Relaxed surfaces of HgGa2S2 (R-3m)

Miller indices refer to the conventional cell with roughly a = 3.6 Å, c = 31.1 Å. A slab's termination, or an adsorbate's site, needn't be the most stable one. Unless it was free, the lattice is the bulk crystal's, which may come from another functional.

A (0001) slab (2 Ga, 1 Hg and 2 S atoms), relaxed in r2SCAN+rVV10:
5
Lattice="3.5572 0 0 -1.7786 3.0806 0 0 0 21.4542" pbc="T T F"
S 0 0 7.07
Ga 0 2.054 8.159
Hg 0 2.054 10.727
Ga 0 2.054 13.295
S 1.779 1.027 14.384
